Relaxed point defects in Na3Ca3AlP4 (P63mc)

Each is one defect in a periodic cell, named by the atoms that it adds and removes. Nearby atoms may have rearranged, and its site needn't be the most stable one. Unless it was free, the lattice is the bulk crystal's, which may come from another functional.

Ni in place of one Al atom (Al5Ca18Na18NiP24, charge -3), loosely relaxed in r2SCAN:
66
Lattice="9.1582 0 -7.0246 -4.5791 7.9313 -7.0246 4.5791 7.9313 7.0246" pbc="T T T"
Na 2.742 9.01 -10.577
Na 6.416 9.017 -10.562
Na 4.562 5.758 -10.488
P 4.568 10.953 -9.856
P 1.931 6.413 -9.794
P 7.218 6.414 -9.809
Ca 6.956 11.839 -8.283
Ca 6.506 3.688 -8.208
Ca 0.071 8.403 -8.247
Na 4.572 9.994 -7.136
Na -2.678 6.846 -7.021
Na 2.692 6.826 -7.027
Na 9.17 2.2 -6.918
Na 6.48 6.817 -6.921
P 9.16 5.285 -6.672
P 4.583 13.215 -6.708
P 0.002 5.285 -6.611
P 4.552 4.851 -6.351
P -1.901 9.448 -6.351
P 6.5 1.481 -6.318
P 1.965 9.448 -6.265
P 7.189 9.491 -6.319
P 9.15 12.835 -6.266
Al 4.592 2.617 -5.553
Al 0.012 10.599 -5.554
Al 9.128 10.571 -5.553
Ca 2.699 12.13 -4.776
Ca 6.463 12.131 -4.776
Ca 1.954 4.14 -4.699
Ca 0.015 7.552 -4.698
Ca 7.295 4.212 -4.622
Ca 9.16 7.429 -4.619
Na 6.43 8.98 -3.557
Na 4.601 5.798 -3.539
Na 2.711 9.032 -3.463
P 4.575 2.672 -3.137
P -0.035 10.549 -3.138
P 9.186 10.551 -3.137
P -0.007 3.039 -2.782
P 1.948 6.407 -2.783
P 7.197 6.418 -2.832
P 11.13 6.421 -2.828
P 4.591 10.986 -2.771
P 2.636 14.322 -2.766
Ni 9.166 5.292 -2.255
Al 0.002 5.286 -2.044
Al 4.58 13.22 -2.011
Ca 6.781 3.92 -1.263
Ca 9.163 8.038 -1.257
Ca 2.711 3.787 -1.178
Ca -0.057 8.378 -1.177
Ca 7.241 11.601 -1.226
Ca 1.844 11.719 -1.231
Na 6.377 6.901 -0.106
Na 11.944 6.889 -0.102
Na 4.568 10.11 -0.01
Na 2.666 6.84 0.106
P 4.624 4.889 0.708
P 1.927 9.494 0.674
P 7.2 9.434 0.76
Ca 9.157 7.458 2.247
Ca 2.612 12.095 2.326
Ca 1.859 4.214 2.408
Na 4.563 5.802 3.47
Na 2.718 8.978 3.486
Na 6.474 9 3.566

Ni in place of one Al atom (Al5Ca18Na18NiP24, charge -2, atomic moments summing to 0.8 μB), relaxed in r2SCAN:
66
Lattice="9.1582 0 -7.0246 -4.5791 7.9313 -7.0246 4.5791 7.9313 7.0246" pbc="T T T"
Na 2.746 8.996 -10.559
Na 6.426 9.007 -10.551
Na 4.577 5.763 -10.527
P 1.942 6.402 -9.817
P 7.221 6.406 -9.816
P 4.578 10.964 -9.84
Ca 0.054 8.389 -8.257
Ca 7.031 11.8 -8.275
Ca 6.508 3.707 -8.225
Na 4.586 10.024 -7.099
Na 9.179 2.185 -6.978
Na -2.681 6.85 -7.036
Na 2.708 6.834 -7.038
Na 6.466 6.825 -6.982
P 9.161 5.287 -6.653
P 4.581 13.222 -6.721
P 0.011 5.285 -6.635
P 6.518 1.501 -6.316
P 4.565 4.864 -6.337
P -1.907 9.446 -6.343
P 1.964 9.447 -6.295
P 7.204 9.469 -6.316
P 9.157 12.832 -6.298
Al 4.588 2.623 -5.568
Al 0.017 10.587 -5.57
Al 9.141 10.577 -5.567
Ca 2.674 12.12 -4.766
Ca 6.483 12.114 -4.765
Ca 1.957 4.157 -4.704
Ca 0.013 7.542 -4.706
Ca 7.248 4.183 -4.642
Ca 9.156 7.491 -4.64
Na 4.59 5.809 -3.516
Na 2.72 9.012 -3.505
Na 6.426 8.993 -3.532
P 4.587 2.667 -3.15
P -0.017 10.562 -3.15
P 9.178 10.554 -3.149
P 0.003 3.045 -2.787
P 1.944 6.412 -2.784
P 7.208 6.414 -2.809
P 11.121 6.412 -2.816
P 4.581 10.987 -2.792
P 2.648 14.336 -2.79
Ni 9.17 5.288 -2.128
Al 0.005 5.287 -2.038
Al 4.585 13.22 -2.031
Ca 2.701 3.778 -1.196
Ca 6.729 3.887 -1.25
Ca 9.162 8.102 -1.249
Ca -0.032 8.371 -1.197
Ca 7.245 11.629 -1.232
Ca 1.876 11.708 -1.233
Na 6.395 6.882 -0.071
Na 11.922 6.884 -0.075
Na 4.568 10.102 -0.015
Na 2.684 6.844 0.057
P 4.608 4.889 0.713
P 7.204 9.444 0.732
P 1.937 9.478 0.689
Ca 9.166 7.49 2.261
Ca 2.631 12.09 2.317
Ca 1.914 4.182 2.384
Na 4.578 5.807 3.493
Na 2.728 8.987 3.51
Na 6.461 9.013 3.529

Ni in place of one Al atom (Al5Ca18Na18NiP24, atomic moments summing to 1.9 μB), relaxed in r2SCAN:
66
Lattice="9.1582 0 -7.0246 -4.5791 7.9313 -7.0246 4.5791 7.9313 7.0246" pbc="T T T"
Na 4.573 5.769 -10.546
Na 2.731 9.014 -10.534
Na 6.438 9.016 -10.526
P 1.939 6.409 -9.829
P 7.213 6.407 -9.828
P 4.577 11.047 -9.792
Ca 6.511 3.747 -8.234
Ca 0.009 8.356 -8.236
Ca 7.157 11.723 -8.234
Na 2.711 6.848 -7.032
Na -2.703 6.85 -7.028
Na 6.449 6.854 -7.04
Na 4.573 10.056 -7.029
Na 7.324 14.795 -7.031
P 0.004 5.281 -6.657
P 9.161 5.284 -6.668
P 4.582 13.216 -6.734
P 6.527 1.512 -6.306
P 4.584 4.886 -6.312
P -1.946 9.457 -6.308
P 1.944 9.461 -6.307
P 7.202 9.453 -6.305
P 9.15 12.812 -6.311
Al 4.587 2.641 -5.567
Al -0.004 10.583 -5.567
Al 9.15 10.566 -5.566
Ca 1.944 4.17 -4.714
Ca 7.236 4.177 -4.718
Ca -0.001 7.524 -4.721
Ca 9.157 7.503 -4.718
Ca 2.64 12.108 -4.725
Ca 6.511 12.093 -4.72
Na 4.591 5.775 -3.503
Na 2.717 9.008 -3.518
Na 6.447 8.99 -3.508
P 4.606 2.652 -3.149
P 9.159 10.542 -3.146
P -0.021 10.584 -3.148
P 0.001 3.041 -2.801
P 1.944 6.41 -2.8
P 7.276 6.372 -2.769
P 11.039 6.373 -2.768
P 4.578 10.976 -2.804
P 2.641 14.341 -2.803
Al 0 5.287 -2.059
Ni 9.158 5.286 -2.038
Al 4.58 13.217 -2.05
Ca 2.662 3.762 -1.215
Ca 6.578 3.804 -1.204
Ca -0.012 8.349 -1.212
Ca 9.162 8.262 -1.202
Ca 1.915 11.691 -1.217
Ca 7.232 11.674 -1.22
Na -0.002 2.155 -0.014
Na 2.705 6.849 -0.01
Na 6.423 6.876 0
Na 4.574 10.085 -0.008
P 4.583 4.898 0.72
P 1.939 9.449 0.715
P 7.22 9.452 0.716
Ca 1.919 4.175 2.311
Ca 9.165 7.518 2.295
Ca 2.643 12.093 2.306
Na 4.564 5.783 3.519
Na 2.707 8.996 3.522
Na 6.445 9.005 3.504

Ni in place of one Al atom (Al5Ca18Na18NiP24, charge +2, atomic moments summing to 0.6 μB), relaxed in r2SCAN:
66
Lattice="9.1582 0 -7.0246 -4.5791 7.9313 -7.0246 4.5791 7.9313 7.0246" pbc="T T T"
Na 4.598 5.8 -10.564
Na 2.734 9.017 -10.508
Na 6.457 9 -10.54
P 1.943 6.405 -9.868
P 7.228 6.404 -9.843
P 4.615 11.076 -9.74
Ca 6.518 3.776 -8.249
Ca -0.007 8.335 -8.233
Ca 7.214 11.67 -8.213
Na 6.434 6.862 -7.106
Na 2.716 6.856 -7.037
Na 4.573 10.046 -6.936
Na 7.334 14.803 -6.949
P 4.561 13.25 -6.819
P -0.001 5.284 -6.704
P 9.157 5.282 -6.656
P 6.547 1.53 -6.302
P 4.609 4.915 -6.289
P 7.209 9.427 -6.29
P -1.956 9.461 -6.304
P 1.939 9.465 -6.317
P 9.151 12.802 -6.326
Al 4.596 2.668 -5.579
Al -0.013 10.57 -5.578
Al 9.167 10.558 -5.579
Ca 9.148 7.535 -4.771
Ca 1.931 4.184 -4.742
Ca 7.223 4.167 -4.745
Ca -0.002 7.502 -4.745
Ca 2.582 12.085 -4.692
Ca 6.567 12.062 -4.695
Na 4.584 5.77 -3.493
Na 2.732 8.981 -3.537
Na 6.469 9.002 -3.459
P 4.632 2.655 -3.158
P -0.006 10.594 -3.155
P 9.138 10.554 -3.154
P 0.001 3.045 -2.814
P 1.942 6.401 -2.811
P 4.574 10.978 -2.844
P 2.635 14.352 -2.839
P 10.921 6.309 -2.715
P 7.351 6.36 -2.685
Al 0.003 5.282 -2.06
Al 4.577 13.22 -2.096
Ni 9.126 5.238 -2.013
Ca 2.644 3.756 -1.235
Ca 6.505 3.764 -1.176
Ca 0.009 8.327 -1.231
Ca 9.158 8.324 -1.175
Ca 1.948 11.685 -1.205
Ca 7.225 11.712 -1.201
Na 0.009 2.149 -0.063
Na 2.709 6.85 -0.053
Na 4.578 10.086 -0.011
Na 1.87 14.788 -0.01
Na 6.398 6.895 0.091
P 4.566 4.902 0.734
P 1.949 9.424 0.737
P 7.23 9.477 0.713
Ca 1.941 4.145 2.259
Ca 9.169 7.588 2.321
Ca 2.666 12.097 2.29
Na 6.398 9.007 3.474
Na 4.55 5.747 3.562
Na 2.67 9.017 3.554

Ni in place of one Al atom (Al11Ca36Na36NiP48, charge +3), relaxed in r2SCAN:
132
Lattice="-13.7373 -7.9313 0 0 -15.8625 0 -9.1582 0 14.0493" pbc="T T T"
Na -7.299 -16.927 0.015
Na -9.156 -13.711 0.018
Na -11.877 -9.008 0.02
Na -6.447 -9.009 0.021
Na -4.588 -5.785 0.011
Na -1.852 -1.079 0.013
P -4.585 -2.646 0.349
P -13.737 -18.507 0.396
P -9.158 -10.573 0.382
P -6.504 -14.331 0.741
P -13.739 -10.995 0.739
P -7.234 -6.399 0.741
P -9.184 -18.884 0.761
P -11.799 -14.365 0.764
P -2.608 -14.33 0.765
P -4.552 -10.965 0.764
P -11.125 -6.393 0.762
P -1.949 -6.438 0.768
Al -13.741 -13.226 1.49
Al -4.57 -13.217 1.488
Al -9.167 -5.279 1.48
Ca -11.777 -19.636 2.263
Ca -4.573 -16.283 2.312
Ca -13.738 -16.244 2.26
Ca -11.081 -11.691 2.317
Ca -7.232 -11.679 2.32
Ca -1.958 -11.708 2.26
Ca -9.165 -8.352 2.32
Ca -6.508 -3.752 2.315
Ca -2.658 -3.763 2.309
Na -7.299 -14.788 3.513
Na -13.744 -10.072 3.504
Na -6.434 -6.857 3.516
Na -15.625 -22.708 3.567
Na -9.153 -18.046 3.564
Na -11.047 -14.771 3.562
Na -4.578 -10.118 3.565
Na -11.84 -6.834 3.567
Na -2.684 -6.833 3.569
P -13.738 -13.273 3.909
P -4.53 -13.196 3.908
P -9.205 -5.256 3.901
P -6.517 -17.377 4.239
P -9.154 -12.819 4.247
P -16.374 -9.46 4.24
P -11.112 -9.455 4.244
P -7.213 -9.446 4.248
P -4.583 -4.884 4.241
P -13.735 -20.565 4.346
P -11.953 -17.479 4.342
P -15.515 -17.481 4.355
Al -9.161 -10.57 4.988
Al -4.581 -2.642 4.995
Ni -13.731 -18.51 5.067
Ca -4.586 -15.467 5.839
Ca -15.682 -12.088 5.837
Ca -11.797 -12.087 5.837
Ca -6.532 -12.1 5.836
Ca -9.149 -7.534 5.838
Ca -7.206 -4.168 5.838
Ca -16.394 -20.041 5.881
Ca -11.077 -20.039 5.883
Ca -13.738 -15.436 5.88
Na -7.284 -16.941 7.036
Na -18.318 -13.702 7.036
Na -9.159 -13.704 7.038
Na -15.611 -9.015 7.038
Na -11.868 -9.012 7.038
Na -6.455 -9.01 7.043
Na -16.499 -16.912 7.146
Na -10.974 -16.907 7.14
Na -13.739 -5.832 7.148
P -13.746 -18.504 7.256
P -18.316 -10.572 7.414
P -9.16 -10.572 7.401
P -16.37 -22.265 7.757
P -18.308 -18.905 7.753
P -15.678 -14.348 7.756
P -11.801 -14.349 7.753
P -6.524 -14.341 7.759
P -13.74 -10.975 7.758
P -11.106 -6.4 7.751
P -7.216 -6.405 7.757
P -9.167 -3.04 7.755
Al -18.332 -21.157 8.491
Al -13.739 -13.203 8.493
Al -9.147 -5.292 8.494
Ca -11.089 -11.68 9.342
Ca -7.239 -11.69 9.342
Ca -9.157 -8.347 9.344
Ca -15.756 -19.669 9.407
Ca -13.741 -16.181 9.404
Ca -16.385 -11.685 9.366
Ca -18.322 -8.346 9.367
Ca -11.726 -3.799 9.405
Ca -6.508 -3.759 9.365
Na -18.337 -17.989 10.547
Na -20.175 -14.789 10.544
Na -10.997 -14.78 10.546
Na -7.296 -14.784 10.546
Na -13.739 -10.081 10.538
Na -11.893 -6.881 10.547
Na -16.473 -14.778 10.559
Na -15.592 -6.88 10.564
Na -9.144 -2.133 10.565
P -18.293 -21.129 10.915
P -13.737 -13.245 10.913
P -9.184 -5.277 10.912
P -15.682 -17.384 11.235
P -11.799 -17.38 11.235
P -13.74 -4.883 11.233
P -20.964 -17.381 11.263
P -18.323 -12.82 11.281
P -9.154 -12.809 11.265
P -16.368 -9.456 11.284
P -11.102 -9.459 11.262
P -20.259 -9.445 11.282
Al -13.739 -18.503 11.975
Al -18.317 -10.575 12.015
Al -9.162 -10.571 12.009
Ca -20.259 -20.022 12.839
Ca -11.797 -12.1 12.84
Ca -9.165 -7.52 12.841
Ca -16.381 -20.019 12.878
Ca -13.725 -15.456 12.88
Ca -20.956 -12.104 12.858
Ca -15.675 -12.095 12.857
Ca -18.322 -7.527 12.856
Ca -11.104 -4.181 12.879
Na -20.167 -16.921 14
Na -9.155 -13.737 14.001
Na -11.902 -8.993 13.996

Fe in place of one Al atom (Al5Ca18FeNa18P24, charge -1, atomic moments summing to 3.4 μB), relaxed in r2SCAN:
66
Lattice="9.1582 0 -7.0246 -4.5791 7.9313 -7.0246 4.5791 7.9313 7.0246" pbc="T T T"
Na 2.74 8.988 -10.558
Na 6.423 9 -10.563
Na 4.577 5.77 -10.539
P 1.942 6.402 -9.813
P 7.218 6.404 -9.82
P 4.568 10.964 -9.833
Ca 7.13 11.761 -8.284
Ca 6.51 3.733 -8.23
Ca 0.026 8.356 -8.232
Na 4.574 10.08 -7.065
Na 9.167 2.169 -6.998
Na 2.714 6.848 -7.028
Na 6.452 6.842 -7.004
Na -2.704 6.852 -7.028
P 9.161 5.288 -6.651
P 0.003 5.282 -6.647
P 4.573 13.216 -6.635
P 6.522 1.508 -6.311
P 4.573 4.872 -6.325
P -1.927 9.451 -6.331
P 1.952 9.455 -6.298
P 7.199 9.473 -6.322
P 9.153 12.822 -6.304
Al 4.584 2.63 -5.57
Al -0.001 10.585 -5.57
Al 9.143 10.573 -5.572
Ca 1.942 4.163 -4.722
Ca 7.231 4.168 -4.682
Ca 0.004 7.531 -4.721
Ca 9.165 7.504 -4.672
Ca 2.646 12.106 -4.721
Ca 6.503 12.1 -4.728
Na 4.576 5.795 -3.531
Na 2.72 9.006 -3.508
Na 6.421 8.996 -3.54
P 4.573 2.646 -3.148
P -0.004 10.56 -3.15
P 9.155 10.566 -3.148
P 0.004 3.048 -2.791
P 1.94 6.409 -2.795
P 7.202 6.41 -2.813
P 11.116 6.421 -2.796
P 4.577 10.977 -2.786
P 2.643 14.34 -2.786
Al 0.002 5.289 -2.041
Fe 9.13 5.29 -2.003
Al 4.581 13.217 -2.038
Ca 2.664 3.771 -1.192
Ca 6.583 3.789 -1.231
Ca 9.193 8.229 -1.247
Ca -0.024 8.356 -1.194
Ca 1.903 11.701 -1.215
Ca 7.228 11.655 -1.209
Na 2.697 6.853 0.021
Na 6.45 6.854 -0.037
Na 11.904 6.862 -0.031
Na 4.578 10.083 -0.005
P 4.598 4.89 0.704
P 7.22 9.435 0.72
P 1.937 9.468 0.7
Ca 9.164 7.51 2.296
Ca 2.637 12.095 2.305
Ca 1.908 4.188 2.373
Na 4.582 5.809 3.485
Na 2.737 8.997 3.495
Na 6.445 9.006 3.514

Fe in place of one Al atom (Al5Ca18FeNa18P24, charge +1, atomic moments summing to 3.3 μB), relaxed in r2SCAN:
66
Lattice="9.1582 0 -7.0246 -4.5791 7.9313 -7.0246 4.5791 7.9313 7.0246" pbc="T T T"
Na 4.588 5.781 -10.556
Na 2.732 9.003 -10.526
Na 6.439 8.993 -10.547
P 1.945 6.399 -9.855
P 7.221 6.399 -9.835
P 4.585 11.029 -9.776
Ca 6.515 3.76 -8.248
Ca -0.006 8.345 -8.235
Ca 7.21 11.685 -8.234
Na 6.436 6.852 -7.083
Na 2.717 6.854 -7.041
Na 4.568 10.067 -6.974
Na 7.316 14.794 -6.973
P 0.003 5.28 -6.687
P 9.157 5.287 -6.653
P 4.553 13.25 -6.74
P 6.535 1.528 -6.306
P 4.595 4.901 -6.299
P 7.204 9.433 -6.294
P -1.952 9.456 -6.305
P 1.937 9.458 -6.318
P 9.154 12.804 -6.32
Al 4.585 2.655 -5.575
Al -0.01 10.571 -5.575
Al 9.161 10.56 -5.575
Ca 1.934 4.175 -4.724
Ca 7.216 4.156 -4.736
Ca -0.003 7.511 -4.732
Ca 9.163 7.526 -4.737
Ca 2.588 12.092 -4.702
Ca 6.549 12.072 -4.706
Na 4.576 5.773 -3.498
Na 2.716 9 -3.531
Na 6.453 8.996 -3.47
P 4.604 2.644 -3.156
P 9.142 10.547 -3.153
P -0.007 10.587 -3.15
P 0.002 3.045 -2.802
P 1.94 6.41 -2.804
P 4.574 10.98 -2.838
P 2.642 14.345 -2.822
P 7.267 6.365 -2.714
P 11.057 6.374 -2.736
Al 0.004 5.285 -2.055
Al 4.581 13.218 -2.081
Fe 9.163 5.283 -2.031
Ca 2.649 3.755 -1.223
Ca 6.531 3.774 -1.202
Ca 0.002 8.332 -1.222
Ca 9.165 8.314 -1.194
Ca 1.936 11.689 -1.211
Ca 7.227 11.698 -1.206
Na 0.004 2.15 -0.034
Na 2.712 6.849 -0.037
Na 4.577 10.086 -0.019
Na 1.867 14.788 -0.012
Na 6.41 6.885 0.072
P 4.57 4.893 0.723
P 1.945 9.435 0.726
P 7.22 9.467 0.71
Ca 1.941 4.163 2.29
Ca 9.164 7.573 2.325
Ca 2.658 12.092 2.298
Na 4.573 5.792 3.523
Na 2.718 9.004 3.528
Na 6.427 9.008 3.496

Fe in place of one Al atom (Al5Ca18FeNa18P24, charge +3, atomic moments summing to 1.9 μB), relaxed in r2SCAN:
66
Lattice="9.1582 0 -7.0246 -4.5791 7.9313 -7.0246 4.5791 7.9313 7.0246" pbc="T T T"
Na 4.603 5.818 -10.579
Na 2.709 9.027 -10.49
Na 6.488 9.017 -10.538
P 1.951 6.403 -9.872
P 7.224 6.409 -9.843
P 4.582 11.166 -9.714
Ca 6.519 3.785 -8.269
Ca -0.028 8.321 -8.224
Ca 7.266 11.654 -8.182
Na 6.426 6.868 -7.114
Na 2.714 6.858 -7.041
Na 4.572 10.032 -6.885
Na 7.341 14.805 -6.893
P 4.577 13.216 -6.795
P 0 5.279 -6.713
P 9.161 5.284 -6.657
P 6.547 1.532 -6.291
P 4.606 4.908 -6.297
P 7.21 9.425 -6.292
P -1.974 9.465 -6.29
P 1.925 9.464 -6.323
P 9.157 12.798 -6.321
Al 4.585 2.667 -5.574
Al -0.024 10.565 -5.572
Al 9.176 10.556 -5.579
Ca 7.201 4.155 -4.806
Ca 9.158 7.544 -4.804
Ca 1.915 4.182 -4.743
Ca -0.003 7.491 -4.748
Ca 6.59 12.046 -4.661
Ca 2.559 12.063 -4.659
Na 2.735 8.967 -3.555
Na 4.565 5.742 -3.522
Na 6.464 8.998 -3.468
P 4.629 2.643 -3.156
P 9.13 10.524 -3.157
P -0.022 10.621 -3.15
P -0.003 3.048 -2.82
P 1.941 6.398 -2.821
P 4.571 10.969 -2.849
P 2.64 14.352 -2.848
P 7.372 6.305 -2.7
P 10.933 6.319 -2.699
Al 0.002 5.285 -2.064
Al 4.581 13.216 -2.105
Fe 9.156 5.289 -1.973
Ca 6.459 3.743 -1.162
Ca 2.624 3.751 -1.243
Ca 0.018 8.32 -1.241
Ca 9.173 8.396 -1.159
Ca 1.965 11.685 -1.198
Ca 7.218 11.719 -1.199
Na -0.004 2.127 -0.09
Na 2.735 6.858 -0.089
Na 4.581 10.077 -0.016
Na 1.86 14.788 -0.014
Na 6.4 6.886 0.133
P 4.562 4.899 0.735
P 1.948 9.416 0.728
P 7.235 9.461 0.701
Ca 1.955 4.157 2.22
Ca 2.668 12.109 2.282
Ca 9.172 7.607 2.363
Na 2.695 9.031 3.502
Na 6.395 9.006 3.466
Na 4.564 5.764 3.558

Fe in place of one Al atom (Al5Ca18FeNa18P24, charge -3, atomic moments summing to 2.6 μB), relaxed in r2SCAN:
66
Lattice="9.1582 0 -7.0246 -4.5791 7.9313 -7.0246 4.5791 7.9313 7.0246" pbc="T T T"
Na 2.764 8.985 -10.589
Na 6.411 8.985 -10.576
Na 4.582 5.789 -10.524
P 1.945 6.411 -9.808
P 7.219 6.412 -9.81
P 4.574 10.929 -9.842
Ca 7.098 11.777 -8.279
Ca 6.511 3.719 -8.214
Ca 0.044 8.361 -8.236
Na 4.58 10.035 -7.094
Na 9.16 2.149 -6.955
Na 6.452 6.845 -6.972
Na -2.725 6.874 -7.024
Na 2.733 6.855 -7.032
P 9.167 5.288 -6.672
P 0.004 5.286 -6.631
P 4.558 13.204 -6.642
P 6.503 1.488 -6.312
P 4.561 4.87 -6.331
P -1.916 9.448 -6.34
P 1.963 9.449 -6.28
P 7.201 9.48 -6.321
P 9.141 12.842 -6.288
Al 4.585 2.63 -5.571
Al 0.005 10.581 -5.563
Al 9.137 10.577 -5.571
Ca 6.492 12.116 -4.75
Ca 1.946 4.152 -4.707
Ca 7.292 4.216 -4.658
Ca 0.01 7.534 -4.707
Ca 2.664 12.115 -4.727
Ca 9.159 7.446 -4.649
Na 6.394 8.985 -3.566
Na 4.587 5.806 -3.54
Na 2.722 9.008 -3.49
P 4.588 2.658 -3.146
P -0.017 10.559 -3.141
P 9.164 10.567 -3.145
P -0.004 3.04 -2.774
P 1.955 6.412 -2.78
P 7.175 6.437 -2.811
P 11.136 6.423 -2.819
P 4.584 10.979 -2.773
P 2.641 14.343 -2.77
Al 0.006 5.288 -2.06
Fe 9.144 5.277 -2.09
Al 4.585 13.221 -2.029
Ca 9.173 8.188 -1.251
Ca 2.682 3.775 -1.191
Ca 6.632 3.821 -1.222
Ca -0.031 8.361 -1.192
Ca 7.227 11.641 -1.21
Ca 1.891 11.716 -1.209
Na 6.388 6.882 -0.075
Na 11.92 6.881 -0.09
Na 4.562 10.055 -0.001
Na 2.719 6.858 0.057
P 4.608 4.878 0.715
P 7.203 9.432 0.741
P 1.924 9.474 0.691
Ca 9.153 7.492 2.27
Ca 2.631 12.091 2.315
Ca 1.878 4.197 2.378
Na 4.584 5.836 3.468
Na 2.748 8.984 3.481
Na 6.432 9.002 3.534

Fe in place of one Al atom (Al5Ca18FeNa18P24, charge -2, atomic moments summing to 2.9 μB), loosely relaxed in r2SCAN:
66
Lattice="9.1582 0 -7.0246 -4.5791 7.9313 -7.0246 4.5791 7.9313 7.0246" pbc="T T T"
Na 2.735 8.998 -10.58
Na 6.423 8.997 -10.566
Na 4.578 5.765 -10.519
P 1.94 6.412 -9.802
P 7.222 6.405 -9.815
P 4.567 10.926 -9.838
Ca 7.101 11.785 -8.286
Ca 6.509 3.718 -8.216
Ca 0.042 8.367 -8.235
Na 4.58 10.059 -7.096
Na 9.162 2.174 -6.969
Na 2.714 6.846 -7.025
Na 6.463 6.84 -6.969
Na -2.709 6.856 -7.02
P 9.163 5.288 -6.67
P 0.004 5.287 -6.639
P 4.571 13.209 -6.644
P 6.509 1.493 -6.317
P 4.564 4.864 -6.336
P -1.919 9.452 -6.335
P 1.959 9.455 -6.287
P 7.202 9.482 -6.324
P 9.149 12.828 -6.285
Al 4.594 2.628 -5.56
Al 0.003 10.591 -5.564
Al 9.137 10.572 -5.558
Ca 1.947 4.155 -4.72
Ca 7.288 4.208 -4.656
Ca 0.01 7.535 -4.716
Ca 2.673 12.122 -4.743
Ca 6.479 12.116 -4.749
Ca 9.168 7.444 -4.641
Na 6.415 8.992 -3.555
Na 4.586 5.792 -3.544
Na 2.714 9.007 -3.497
P 4.572 2.655 -3.138
P -0.014 10.55 -3.147
P 9.166 10.568 -3.136
P 0 3.044 -2.789
P 1.946 6.405 -2.791
P 7.172 6.426 -2.819
P 11.15 6.434 -2.814
P 4.575 10.976 -2.772
P 2.636 14.342 -2.768
Fe 9.151 5.278 -2.08
Al 0.004 5.285 -2.048
Al 4.58 13.22 -2.036
Ca 9.183 8.178 -1.261
Ca 2.677 3.779 -1.181
Ca 6.618 3.82 -1.234
Ca -0.031 8.362 -1.184
Ca 7.228 11.641 -1.214
Ca 1.883 11.711 -1.217
Na 6.434 6.868 -0.077
Na 11.897 6.861 -0.073
Na 4.571 10.084 0.001
Na 2.685 6.85 0.056
P 4.609 4.89 0.709
P 7.213 9.436 0.74
P 1.931 9.483 0.69
Ca 9.154 7.482 2.269
Ca 2.631 12.093 2.308
Ca 1.873 4.216 2.384
Na 4.579 5.811 3.477
Na 2.731 8.991 3.481
Na 6.457 9.011 3.537

Fe in place of one Al atom (Al5Ca18FeNa18P24, atomic moments summing to 3.9 μB), relaxed in r2SCAN:
66
Lattice="9.1582 0 -7.0246 -4.5791 7.9313 -7.0246 4.5791 7.9313 7.0246" pbc="T T T"
Na 4.575 5.769 -10.547
Na 2.727 8.998 -10.539
Na 6.434 9 -10.547
P 1.943 6.404 -9.817
P 7.214 6.403 -9.826
P 4.579 11.003 -9.807
Ca 6.51 3.744 -8.237
Ca 0.012 8.354 -8.233
Ca 7.18 11.711 -8.235
Na -2.713 6.857 -7.027
Na 2.716 6.855 -7.029
Na 6.442 6.853 -7.045
Na 4.574 10.068 -7.023
Na 7.307 14.786 -7.024
P 0.004 5.283 -6.655
P 9.162 5.284 -6.659
P 4.578 13.214 -6.673
P 6.529 1.511 -6.307
P 4.582 4.883 -6.314
P -1.943 9.459 -6.314
P 1.946 9.462 -6.303
P 7.202 9.451 -6.308
P 9.151 12.815 -6.307
Al 4.586 2.638 -5.57
Al -0.002 10.582 -5.566
Al 9.149 10.569 -5.569
Ca 1.94 4.17 -4.717
Ca 7.225 4.17 -4.72
Ca -0.002 7.523 -4.725
Ca 9.156 7.517 -4.72
Ca 2.64 12.107 -4.708
Ca 6.509 12.094 -4.711
Na 4.579 5.786 -3.519
Na 2.716 9.009 -3.517
Na 6.431 9.002 -3.515
P 4.599 2.648 -3.153
P 9.157 10.549 -3.151
P -0.019 10.58 -3.148
P 0.003 3.045 -2.8
P 1.939 6.413 -2.799
P 7.239 6.394 -2.783
P 11.077 6.394 -2.784
P 4.574 10.976 -2.792
P 2.642 14.345 -2.792
Al 0.001 5.287 -2.053
Fe 9.159 5.287 -2.042
Al 4.58 13.218 -2.045
Ca 2.662 3.763 -1.218
Ca 6.555 3.787 -1.211
Ca -0.012 8.348 -1.211
Ca 9.163 8.291 -1.207
Ca 1.916 11.695 -1.214
Ca 7.229 11.674 -1.214
Na 0 2.149 -0.021
Na 2.716 6.854 -0.016
Na 6.435 6.865 0.003
Na 4.575 10.08 -0.004
P 4.586 4.895 0.716
P 7.218 9.448 0.72
P 1.937 9.451 0.711
Ca 1.933 4.169 2.308
Ca 9.166 7.517 2.309
Ca 2.645 12.095 2.303
Na 4.582 5.789 3.51
Na 2.724 9 3.501
Na 6.447 9.008 3.507
